Relaxed surfaces of NbGaSi (Fdd2)

Miller indices refer to the conventional cell with roughly a = 4.9 Å, b = 8.8 Å, c = 8.5 Å. A slab's termination, or an adsorbate's site, needn't be the most stable one. Unless it was free, the lattice is the bulk crystal's, which may come from another functional.

A (111) slab (16 Ga, 16 Nb and 16 Si atoms), relaxed in r2SCAN with the first 20 atoms held:
48
Lattice="5.0613 0 0 2.4657 9.5218 0 0 0 30.2451" pbc="T T F"
Si 2.596 3.031 12.524
Si 3.828 7.792 12.524
Nb 5.126 3.654 12.843
Nb 6.359 8.415 12.843
Nb 1.363 0.778 13.81
Nb 2.596 5.539 13.81
Ga 3.893 1.453 14.156
Ga 5.126 6.214 14.156
Ga 1.363 3.338 15.123
Ga 2.596 8.098 15.123
Si 3.893 3.925 15.424
Si 5.126 8.686 15.424
Si 5.191 1.049 16.39
Si 6.424 5.809 16.39
Nb 2.66 1.671 16.71
Nb 3.893 6.432 16.71
Nb 5.191 3.556 17.676
Nb 6.424 8.317 17.676
Ga 2.66 4.231 18.022
Ga 3.893 8.992 18.022
Ga 4.547 2.405 7.111
Si 2.037 3.211 7.892
Si 2.676 8.043 8.11
Si 3.676 0.307 8.664
Nb 1.189 0.907 8.93
Si 5.028 4.922 8.969
Nb 2.48 5.628 8.977
Nb 5.063 7.479 9.751
Nb 3.845 2.758 9.936
Ga 1.32 3.345 10.389
Ga 2.524 8.179 10.484
Ga 2.555 0.537 11.215
Ga 3.761 5.337 11.287
Si 6.293 5.906 11.535
Si 5.09 1.124 11.559
Ga 4.027 1.347 18.993
Ga 5.189 6.118 18.988
Si 1.497 1.974 19.221
Si 2.65 6.693 19.255
Si 5.257 8.596 20.151
Si 3.915 3.919 20.44
Nb 1.426 4.462 20.574
Nb 2.741 9.176 20.684
Nb 2.657 1.556 21.431
Nb 3.906 6.399 21.425
Ga 5.246 2.233 21.637
Ga 6.454 6.889 21.894
Ga 4.775 8.696 22.63

A (113) slab (10 Ga, 10 Nb and 10 Si atoms), relaxed in r2SCAN with the first 9 atoms held:
30
Lattice="5.0613 0 0 -1.3627 7.7734 0 0 0 24.8876" pbc="T T F"
Ga 2.531 5.02 10.394
Nb 2.596 0.964 12.126
Si 3.828 3.558 12.131
Ga 0 6.174 12.17
Nb 1.298 3.939 12.718
Si 2.531 6.534 12.723
Ga 0.065 1.377 12.762
Nb 3.828 5.094 14.494
Si 0 7.688 14.499
Si -0.088 3.001 7.475
Ga 1.114 5.851 7.48
Nb 3.943 0.47 7.569
Ga 1.418 0.884 8.045
Nb 2.483 3.449 8.029
Si 3.648 5.94 8.047
Nb 0 4.595 9.718
Ga 3.828 2.09 9.846
Si 1.23 7.156 9.81
Si 1.304 2.407 10.343
Nb -1.317 7.586 10.286
Ga 2.578 2.511 14.54
Si 0.028 2.878 15.025
Nb 3.916 0.275 15.116
Ga 1.3 5.508 15.144
Nb 1.274 1.504 16.768
Si 2.589 3.906 16.771
Ga 3.753 6.594 16.972
Nb 0.046 4.309 17.334
Si 1.197 7.039 17.299
Ga 3.834 1.768 17.573

A (110) slab (10 Ga, 10 Nb and 10 Si atoms), relaxed in r2SCAN:
30
Lattice="5.0613 0 0 0 8.4726 0 0 0 23.4701" pbc="T T F"
Ga 5.012 0.676 7.342
Ga 1.962 2.56 7.358
Nb 4.936 6.396 7.475
Nb 2.479 8.359 7.497
Si 4.539 3.807 7.568
Si 2.413 5.756 7.57
Nb 3.735 2.11 9.464
Nb 1.252 4.213 9.522
Si 1.198 1.36 9.6
Ga 1.209 7.123 9.608
Si 3.752 7.733 9.604
Ga 3.766 5 9.673
Nb 0 0.001 11.735
Ga 2.531 0.789 11.735
Ga 0 2.846 11.735
Si 2.531 3.518 11.735
Si 0 5.621 11.735
Nb 2.531 6.34 11.735
Ga 1.295 5 13.797
Si 3.863 1.36 13.87
Nb 3.809 4.213 13.948
Ga 3.852 7.123 13.862
Si 1.309 7.733 13.866
Nb 1.327 2.11 14.006
Si 0.523 3.807 15.903
Si 2.649 5.756 15.9
Nb 0.125 6.396 15.995
Nb 2.582 8.359 15.973
Ga 0.05 0.676 16.128
Ga 3.099 2.56 16.112

A (335) slab (20 Ga, 20 Nb and 20 Si atoms), relaxed in r2SCAN with the first 24 atoms held:
60
Lattice="5.0613 0 0 1.1031 16.7186 0 0 0 26.4621" pbc="T T F"
Ga 5.126 4.179 11.09
Ga 1.363 1.157 11.365
Nb 2.531 11.256 11.423
Nb 3.828 8.234 11.698
Si 3.893 1.659 11.794
Si 1.233 15.356 12.069
Ga 1.298 8.811 12.191
Ga 2.596 5.789 12.466
Nb 3.763 15.888 12.524
Nb 5.061 12.866 12.799
Si 5.126 6.291 12.895
Si 1.363 3.269 13.17
Ga 2.531 13.443 13.292
Nb 3.893 3.801 13.625
Ga 3.828 10.421 13.567
Nb 0.13 0.779 13.9
Si 1.298 10.923 13.996
Si 2.596 7.901 14.271
Ga 2.66 1.356 14.393
Nb 5.126 8.433 14.726
Ga 5.061 15.053 14.668
Nb 1.363 5.411 15.001
Si 2.531 15.554 15.097
Si 3.828 12.533 15.372
Si 2.315 13.473 7.849
Si 5.143 16.656 7.839
Nb 4.896 14.121 8.205
Nb 1.321 11.1 8.565
Si 2.438 1.483 8.832
Si 0.323 4.557 8.779
Ga 3.859 11.62 8.881
Nb 5.017 2.013 9.248
Ga 4.959 8.817 9.22
Nb 2.457 15.717 9.342
Si 2.434 9.065 9.688
Si 3.754 6.123 9.915
Ga 4.985 16.209 10.182
Nb 1.265 6.607 10.29
Ga 1.215 13.286 10.297
Nb 2.61 3.6 10.431
Si 3.73 13.755 10.67
Si 5.074 10.72 11.029
Ga 3.903 5.941 15.423
Ga 5.232 2.957 15.773
Nb 1.306 13.055 15.942
Nb 2.541 10.053 16.048
Si 2.699 3.463 16.12
Si 4.027 0.499 16.387
Ga 5.1 10.562 16.632
Nb 1.501 0.951 16.997
Ga 1.231 7.602 16.952
Si 3.717 7.9 16.992
Nb 3.803 14.683 17.13
Si 5.169 5.048 17.586
Ga 1.289 15.22 17.687
Ga 3.328 12.106 17.788
Nb 2.659 5.538 17.886
Nb 3.884 2.603 18.189
Ga 1.41 3.183 18.629
Ga 4.572 16.712 18.818

A (112) slab (14 Ga, 14 Nb and 14 Si atoms), relaxed in r2SCAN with the first 14 atoms held:
42
Lattice="5.0613 0 0 -0.1298 12.1368 0 0 0 24.9239" pbc="T T F"
Nb 2.596 2.79 10.924
Nb 1.298 5.824 10.924
Ga 1.363 0.285 11.467
Ga 0.065 3.319 11.467
Si 3.893 0.746 11.94
Si 0 9.848 11.94
Nb 3.828 7.303 12.441
Nb 2.531 10.337 12.441
Ga 2.596 4.798 12.984
Ga 1.298 7.832 12.984
Si 1.363 2.224 13.456
Si 0.065 5.259 13.456
Nb 3.893 2.713 13.958
Nb 0 11.816 13.958
Si 1.06 8.338 7.56
Si 3.949 11.503 7.848
Nb 3.647 8.985 7.995
Nb 0.091 5.919 8.068
Ga 2.627 6.41 8.435
Ga 3.726 3.576 8.494
Si 2.478 0.889 8.947
Si 1.192 3.777 8.992
Nb 1.222 10.425 9.263
Nb 0 1.288 9.41
Ga -0.017 7.946 9.985
Ga 3.751 10.883 10.145
Si 2.494 8.373 10.412
Si 3.839 5.312 10.479
Ga 2.67 0.179 14.434
Ga 3.877 9.296 14.501
Si 2.652 6.765 14.87
Si 1.335 9.785 14.907
Nb 1.332 4.219 15.411
Nb 0.135 7.188 15.572
Ga 0.017 1.696 16.092
Ga 3.896 4.649 16.051
Si 2.502 1.987 16.19
Si 3.819 11.215 16.488
Nb 1.308 11.684 16.849
Nb 2.538 8.724 16.861
Ga 2.169 6.114 17.281
Ga 0.069 9.28 17.389

A (010) slab (8 Ga, 8 Nb and 8 Si atoms), relaxed in r2SCAN:
24
Lattice="4.9179 0 0 -2.3803 4.3035 0 0 0 30.1866" pbc="T T F"
Ga 0.115 2.706 7.337
Si 2.529 1.638 7.433
Nb 0.057 0.028 7.507
Nb 0.031 4.298 9.478
Si 0.015 1.458 9.62
Ga 2.518 2.845 9.665
Ga 3.7 0.671 11.769
Nb 1.228 2.14 11.831
Si -1.175 3.621 11.797
Ga 1.252 0.677 14.018
Nb 3.688 2.139 13.969
Si 1.265 3.597 13.996
Si 2.456 1.446 16.19
Ga 0.062 2.829 16.168
Nb 2.498 4.291 16.217
Si 0.015 1.47 18.389
Ga 2.51 2.823 18.418
Nb 0.038 4.292 18.356
Ga 3.708 0.694 20.522
Si -1.175 3.609 20.567
Nb 1.221 2.147 20.708
Nb -1.133 2.18 22.68
Ga 1.305 0.555 22.849
Si 1.339 3.79 22.754

A (111) slab (16 Ga, 16 Nb and 16 Si atoms), relaxed in r2SCAN with the first 20 atoms held:
48
Lattice="5.0613 0 0 2.4657 9.5218 0 0 0 30.2451" pbc="T T F"
Si 5.191 1.049 12.223
Si 6.424 5.809 12.223
Nb 2.66 1.671 12.542
Nb 3.893 6.432 12.542
Nb 5.191 3.556 13.509
Nb 6.424 8.317 13.509
Ga 2.66 4.231 13.855
Ga 3.893 8.992 13.855
Ga 3.958 1.355 14.821
Ga 5.191 6.116 14.821
Si 1.428 1.942 15.123
Si 2.66 6.703 15.123
Si 3.958 3.827 16.089
Si 5.191 8.587 16.089
Nb 1.428 4.449 16.409
Nb 2.66 9.21 16.409
Nb 2.725 1.573 17.375
Nb 3.958 6.334 17.375
Ga 5.256 2.248 17.721
Ga 6.489 7.009 17.721
Si 3.959 1.39 7.82
Si 2.408 3.192 8.381
Si 3.635 7.745 8.635
Nb 6.23 8.53 8.725
Nb 4.985 3.622 8.761
Nb 1.317 0.768 9.47
Nb 2.625 5.489 9.639
Ga 5.18 6.158 9.828
Ga 3.855 1.448 10.201
Ga 1.353 3.329 10.953
Ga 2.525 8.1 10.974
Si 5.052 8.665 11.23
Si 3.888 3.918 11.259
Ga 2.781 4.119 18.685
Ga 3.994 8.892 18.703
Si 5.298 4.745 18.946
Si 6.501 9.514 18.983
Si 1.538 1.833 19.849
Si 2.772 6.65 19.879
Nb 4.074 2.492 20.415
Nb 5.305 7.228 20.383
Nb 1.462 4.351 21.146
Nb 2.708 9.109 21.165
Ga 3.979 5.051 21.511
Ga 2.808 0.263 21.634
Ga 1.056 2.016 22.33
Ga 1.925 6.695 22.476
Si 4.221 7.675 22.769

A (115) slab (14 Ga, 14 Nb and 14 Si atoms), relaxed in r2SCAN with the first 15 atoms held:
42
Lattice="5.0613 0 0 1.1031 11.6595 0 0 0 25.4363" pbc="T T F"
Ga 2.531 3.347 10.722
Ga 2.466 8.165 11.117
Nb 3.763 5.865 11.2
Nb 3.699 10.683 11.594
Si 4.996 8.404 11.731
Si 3.828 1.563 12.126
Ga 1.168 10.958 12.301
Ga 5.061 4.116 12.695
Nb 1.298 1.817 12.778
Nb 1.233 6.635 13.173
Si 2.531 4.356 13.31
Si 2.466 9.174 13.705
Ga 3.763 6.91 13.879
Ga 2.596 0.068 14.274
Nb 4.996 9.428 14.357
Si 4.913 2.518 7.358
Ga 0.992 0.086 7.846
Ga 1.086 4.796 8.005
Nb 2.389 2.416 8.066
Nb 2.571 7.056 8.579
Si 3.625 4.739 8.66
Ga 5.118 7.351 9.146
Si 3.68 9.5 9.101
Ga 3.756 0.526 9.376
Nb 1.195 9.888 9.625
Nb 5.066 3.054 10.003
Si 1.322 0.814 10.242
Si 1.247 5.553 10.603
Nb 3.887 2.563 14.723
Si 0.046 0.277 14.821
Si 5.058 5.06 15.192
Ga 1.356 2.808 15.482
Ga 1.212 7.723 15.973
Nb 2.534 5.387 16.126
Nb 2.443 10.27 16.254
Si 3.746 8.024 16.489
Si 2.664 0.916 16.774
Ga 5.018 10.335 17.089
Nb 5.17 1.224 17.375
Ga 3.653 3.378 17.441
Nb 4.838 5.961 17.622
Si 1.12 3.803 17.877

A (031) slab (16 Ga, 16 Nb and 16 Si atoms), relaxed in r2SCAN with the first 20 atoms held:
48
Lattice="4.9959 0 0 0 13.4496 0 0 0 25.3946" pbc="T T F"
Nb 3.747 5.622 10.608
Nb 2.498 12.346 10.608
Si 1.249 4.282 11.072
Si 0 11.006 11.072
Ga 3.747 2.904 11.549
Ga 2.498 9.628 11.549
Nb 1.249 1.619 11.994
Nb 0 8.343 11.994
Si 3.747 0.279 12.459
Si 2.498 7.003 12.459
Ga 0 5.625 12.936
Ga 1.249 12.35 12.936
Nb 2.498 4.34 13.381
Nb 3.747 11.065 13.381
Si 0 3 13.845
Si 1.249 9.725 13.845
Ga 2.498 1.622 14.322
Ga 3.747 8.347 14.322
Nb 0 0.337 14.767
Nb 1.249 7.062 14.767
Ga 0.677 1.034 7.58
Ga 0.572 7.759 7.58
Nb 2.991 6.475 8.128
Nb 3.254 13.2 8.128
Si 0.407 5.387 8.218
Si 0.842 12.112 8.218
Ga 2.375 3.972 8.735
Ga 3.87 10.697 8.735
Nb 4.857 3.011 9.19
Nb 1.388 9.736 9.19
Si 2.362 1.617 9.624
Si 3.883 8.342 9.624
Ga 4.925 0.261 10.166
Ga 1.32 6.986 10.166
Si 3.76 5.72 15.217
Si 2.485 12.445 15.217
Ga 1.366 4.32 15.744
Ga 4.879 11.045 15.744
Nb 3.924 3.083 16.176
Nb 2.321 9.807 16.176
Si 1.326 1.936 16.572
Si 4.919 8.66 16.572
Nb 0.409 6.222 17.245
Nb 0.84 12.946 17.245
Ga 3.377 0.786 17.36
Ga 2.868 7.511 17.36
Si 3.035 5.133 17.617
Si 3.21 11.857 17.617

A (103) slab (18 Ga, 18 Nb and 18 Si atoms), relaxed in r2SCAN with the first 18 atoms held:
54
Lattice="8.6084 0 0 0 8.8038 0 0 0 24.6597" pbc="T T F"
Si 1.576 0 11.083
Nb 4.449 0 11.078
Ga 7.292 0 11.123
Nb 0.144 2.201 11.078
Ga 2.988 2.201 11.123
Si 5.88 2.201 11.083
Si 3.751 4.402 12.312
Nb 6.623 4.402 12.307
Nb 2.319 6.603 12.307
Si 8.055 6.603 12.312
Ga 0.858 4.402 12.353
Ga 5.163 6.603 12.353
Nb 0.189 0 13.536
Si 5.925 0 13.542
Si 1.621 2.201 13.542
Nb 4.493 2.201 13.536
Ga 3.033 0 13.582
Ga 7.337 2.201 13.582
Ga 0.542 4.08 7.526
Si 3.827 4.314 7.486
Si 8.131 6.691 7.486
Ga 4.846 6.925 7.526
Nb 6.483 4.697 7.565
Nb 2.178 6.308 7.565
Ga 7.244 2.321 8.522
Ga 2.94 8.684 8.522
Nb 0.144 0.04 8.703
Si 6.039 0.101 8.745
Si 1.735 2.1 8.745
Nb 4.448 2.161 8.703
Nb 2.277 4.426 9.76
Nb 6.581 6.579 9.76
Si 8.037 4.44 9.923
Si 3.733 6.564 9.923
Ga 5.088 4.381 9.951
Ga 0.783 6.624 9.951
Nb 2.359 4.379 14.782
Ga 5.234 4.385 14.813
Si 8.116 4.436 14.753
Ga 0.929 6.62 14.813
Si 3.811 6.569 14.753
Nb 6.663 6.626 14.782
Nb 0.202 2.303 15.948
Nb 4.506 8.702 15.948
Si 1.701 0.078 15.967
Si 6.006 2.123 15.967
Ga 3.108 2.222 16.123
Ga 7.412 8.782 16.123
Nb 6.817 4.343 17.116
Si 3.896 4.513 17.059
Si 8.2 6.491 17.059
Nb 2.513 6.661 17.116
Ga 1.099 4.386 17.353
Ga 5.403 6.618 17.353

A (171) slab (18 Ga, 18 Nb and 18 Si atoms), relaxed in r2SCAN with the first 20 atoms held:
54
Lattice="4.9179 0 0 0.9543 15.6922 0 0 0 25.5506" pbc="T T F"
Ga 4.759 8.721 10.918
Si 3.713 0.553 11.012
Si 2.366 7.366 11.313
Nb 2.24 14.871 11.413
Nb 4.856 5.992 11.715
Ga 4.68 13.469 11.823
Ga 2.378 4.59 12.125
Si 2.287 12.114 12.219
Si 4.903 3.236 12.521
Nb 4.777 10.74 12.62
Nb 2.476 1.862 12.922
Ga 2.3 9.338 13.03
Ga 4.916 0.459 13.332
Si 4.825 7.984 13.426
Si 3.477 14.797 13.728
Nb 2.397 6.61 13.827
Nb 1.05 13.423 14.129
Ga 4.837 5.207 14.237
Ga 3.49 12.021 14.539
Si 2.444 3.853 14.633
Si 3.812 3.351 7.52
Ga 0.675 9.773 7.804
Si 5.439 12.179 7.921
Nb 3.049 11.041 8.085
Nb 1.346 2.801 8.194
Ga 3.785 1.04 8.401
Si 3.674 8.524 8.651
Si 1.293 0.159 8.915
Nb 1.223 7.46 9.068
Ga 3.555 6.033 9.348
Nb 4.54 14.242 9.306
Ga 2.146 12.931 9.685
Si 1.211 4.769 9.77
Nb 3.662 3.249 10.199
Si 4.559 11.524 10.163
Nb 2.278 10.083 10.452
Ga 1.174 1.952 10.655
Si 1.115 10.653 14.899
Nb 4.936 2.546 15.093
Ga 2.535 1.063 15.423
Nb 3.628 9.308 15.395
Ga 1.136 7.816 15.846
Si 1.102 15.317 15.925
Si 3.623 6.391 16.108
Nb 3.588 14.059 16.197
Nb 1.089 4.956 16.519
Ga 1.068 12.512 16.691
Ga 3.533 4.027 17.023
Si 3.44 11.528 17.022
Nb 0.824 9.941 17.34
Nb 4.191 1.444 17.482
Si 1.643 2.58 17.527
Ga 1.779 0.157 17.947
Ga 3.248 9.181 18.162

A (011) slab (10 Ga, 10 Nb and 10 Si atoms), relaxed in r2SCAN with the first 10 atoms held:
30
Lattice="4.9959 0 0 0 6.1092 0 0 0 28.9911" pbc="T T F"
Si 0 2.436 12.444
Si 3.747 5.491 12.444
Ga 2.498 1.425 13.495
Ga 1.249 4.479 13.495
Nb 0 0.482 14.475
Nb 3.747 3.536 14.475
Si 1.249 2.553 15.496
Si 2.498 5.608 15.496
Ga 3.747 1.542 16.547
Ga 0 4.596 16.547
Ga 2.45 1.047 7.44
Ga 1.297 4.102 7.44
Nb 4.99 0.247 8.419
Nb 3.753 3.302 8.419
Si 1.203 2.314 9.381
Si 2.544 5.368 9.381
Ga 3.738 1.316 10.447
Ga 0.009 4.37 10.447
Nb 1.249 0.38 11.394
Nb 2.498 3.435 11.394
Nb 1.241 0.592 17.535
Nb 2.505 3.646 17.535
Si 0.006 2.656 18.57
Si 3.741 5.711 18.57
Ga 2.53 1.691 19.575
Ga 1.217 4.746 19.575
Nb 4.978 0.732 20.576
Nb 3.765 3.787 20.576
Si 1.294 2.995 21.367
Si 2.453 6.05 21.367
